Relaxed structures from a DFT study of CO2 adsorbed on bare Si(100), with buckled dimers (p(2×2))

They can include metastable forms and reference structures, such as a clean host or a free molecule. Learned potentials proposed many of the starting structures, and made any amorphous part.

A slab (CH16O2Si56), relaxed in r2SCAN+rVV10 with the first 32 atoms held:
75
Lattice="10.8715 0 0 0 10.8715 0 0 0 26" pbc="T T F"
H 0.814 0.797 5.007
H 6.227 0.815 5
H 1.92 1.904 5.007
H 7.338 1.927 5
H 3.515 3.532 5.007
H 8.969 3.509 5
H 4.622 4.638 5.007
H 10.08 4.62 5
H 6.25 6.233 5.007
H 0.791 6.251 5
H 7.356 7.339 5.007
H 1.903 7.362 5
H 3.533 8.945 5
H 8.951 8.968 5.007
H 4.644 10.056 5
H 10.057 10.074 5.007
Si 0 0 5.929
Si 5.436 0 5.929
Si 2.718 2.718 5.929
Si 8.154 2.718 5.929
Si 0 5.436 5.929
Si 5.436 5.436 5.929
Si 2.718 8.154 5.929
Si 8.154 8.154 5.929
Si 4.077 1.359 7.287
Si 9.513 1.359 7.287
Si 1.359 4.077 7.287
Si 6.795 4.077 7.287
Si 4.077 6.795 7.287
Si 9.513 6.795 7.287
Si 1.359 9.513 7.287
Si 6.795 9.513 7.287
Si 8.145 0.01 8.64
Si 5.472 2.677 8.639
Si 10.834 2.756 8.648
Si 2.708 5.445 8.64
Si 8.163 5.427 8.647
Si 0.042 8.118 8.639
Si 5.39 8.2 8.644
Si 2.732 10.858 8.65
Si 1.344 1.374 9.918
Si 4.089 4.054 9.908
Si 6.772 6.818 9.905
Si 9.535 9.5 9.907
Si 6.806 1.334 10.079
Si 9.496 4.094 10.097
Si 1.384 6.784 10.078
Si 4.061 9.529 10.111
Si 2.746 2.692 11.242
Si 5.436 5.432 11.229
Si 8.157 8.154 11.23
Si 0.026 10.843 11.241
Si 5.453 0.003 11.509
Si 8.121 2.726 11.482
Si 10.864 5.469 11.482
Si 2.715 8.137 11.509
Si 9.557 1.299 12.718
Si 1.419 4.033 12.719
Si 4.088 1.49 12.767
Si 6.639 4.077 12.766
Si 4.239 6.799 12.768
Si 9.513 6.951 12.767
Si 6.791 9.351 12.768
Si 1.228 9.502 12.766
Si 3.495 4.727 13.514
Si 7.457 6.134 13.496
Si 8.864 10.095 13.514
Si 2.228 0.49 13.786
Si 0.578 2.14 13.797
Si 5.022 3.127 14.232
Si 5.884 7.705 14.227
Si 10.464 8.568 14.233
O 2.014 0.7 15.492
C 1.041 1.669 15.672
O 0.673 2.027 16.743
